Relaxed structures: LiCuIn2S4

One point defect at a time was put into LiCuIn2S4: Li vacancy; In-on-Cu antisite. The perfect cell has 40 atoms. Its lattice was held, and the atoms relaxed.

A neutral Li vacancy in LiCuIn2S4 (I-4), 40-atom cell, relaxed in r2SCAN:
{"group": "I-4", "cell": {"a": 12.498, "c": 11.229}, "sites": [["Cu", "2d", 0, 0.5, 0.75], ["Cu", "8g", 0.1019, 0.8029, 0.2483], ["In", "2b", 0, 0, 0.5], ["In", "2c", 0, 0.5, 0.25], ["In", "8g", 0.0966, 0.8012, 0.7526], ["In", "8g", 0.0999, 0.2962, 0.9975], ["Li", "8g", 0.1002, 0.3005, 0.4999], ["S", "8g", 0.0433, 0.1554, 0.3711], ["S", "8g", 0.0453, 0.6433, 0.6285], ["S", "8g", 0.0545, 0.6575, 0.1288], ["S", "8g", 0.0559, 0.1393, 0.8748], ["S", "8g", 0.2437, 0.7551, 0.3705]]}

A neutral Li vacancy in LiCuIn2S4 (I-4), 40-atom cell, relaxed in PBEsol:
{"group": "I-4", "cell": {"a": 12.402, "c": 11.172}, "sites": [["Cu", "2d", 0, 0.5, 0.75], ["Cu", "8g", 0.1016, 0.8034, 0.2475], ["In", "2b", 0, 0, 0.5], ["In", "2c", 0, 0.5, 0.25], ["In", "8g", 0.0962, 0.8013, 0.753], ["In", "8g", 0.1004, 0.2959, 0.9975], ["Li", "8g", 0.1001, 0.3005, 0.4998], ["S", "8g", 0.042, 0.1565, 0.3702], ["S", "8g", 0.0443, 0.6422, 0.6291], ["S", "8g", 0.0555, 0.6588, 0.1291], ["S", "8g", 0.0561, 0.1364, 0.8764], ["S", "8g", 0.2424, 0.7567, 0.3695]]}

A neutral In-on-Cu antisite in LiCuIn2S4 (I-4), 40-atom cell, relaxed in r2SCAN:
{"group": "I-4", "cell": {"a": 12.498, "c": 11.229}, "sites": [["Cu", "8g", 0.1065, 0.2978, 0.9969], ["In", "2a", 0, 0, 0], ["In", "2b", 0, 0, 0.5], ["In", "2c", 0, 0.5, 0.25], ["In", "8g", 0.0948, 0.3091, 0.4986], ["In", "8g", 0.1047, 0.7955, 0.7593], ["Li", "2d", 0, 0.5, 0.75], ["Li", "8g", 0.1079, 0.793, 0.2379], ["S", "8g", 0.0345, 0.654, 0.1163], ["S", "8g", 0.0486, 0.1749, 0.3474], ["S", "8g", 0.0543, 0.1564, 0.8789], ["S", "8g", 0.06, 0.645, 0.6261], ["S", "8g", 0.2413, 0.7521, 0.3859]]}

A neutral In-on-Cu antisite in LiCuIn2S4 (I-4), 40-atom cell, relaxed in PBEsol:
{"group": "I-4", "cell": {"a": 12.402, "c": 11.172}, "sites": [["Cu", "8g", 0.1065, 0.2975, 0.997], ["In", "2a", 0, 0, 0], ["In", "2b", 0, 0, 0.5], ["In", "2c", 0, 0.5, 0.25], ["In", "8g", 0.0947, 0.3098, 0.4986], ["In", "8g", 0.1045, 0.7956, 0.759], ["Li", "2d", 0, 0.5, 0.75], ["Li", "8g", 0.1092, 0.7928, 0.238], ["S", "8g", 0.0332, 0.6558, 0.1168], ["S", "8g", 0.0468, 0.1733, 0.3486], ["S", "8g", 0.0555, 0.1572, 0.8793], ["S", "8g", 0.0614, 0.6434, 0.6258], ["S", "8g", 0.2405, 0.7511, 0.3864]]}
